Relaxed surfaces of Rh5Mg4Hg2 (I4/mmm)

Miller indices refer to the conventional cell with roughly a = 3.1 Å, c = 35.7 Å. A slab's termination, or an adsorbate's site, needn't be the most stable one. Unless it was free, the lattice is the bulk crystal's, which may come from another functional.

A (001) slab (2 Hg, 4 Mg and 5 Rh atoms), relaxed in r2SCAN:
11
Lattice="3.1077 0 0 0 3.1077 0 0 0 30.0752" pbc="T T F"
Hg 0 0 7.192
Rh 1.554 1.554 8.912
Mg 0 0 10.437
Rh 1.554 1.554 11.979
Mg 0 0 13.505
Rh 1.554 1.554 15.038
Mg 0 0 16.57
Rh 1.554 1.554 18.096
Mg 0 0 19.638
Rh 1.554 1.554 21.163
Hg 0 0 22.883
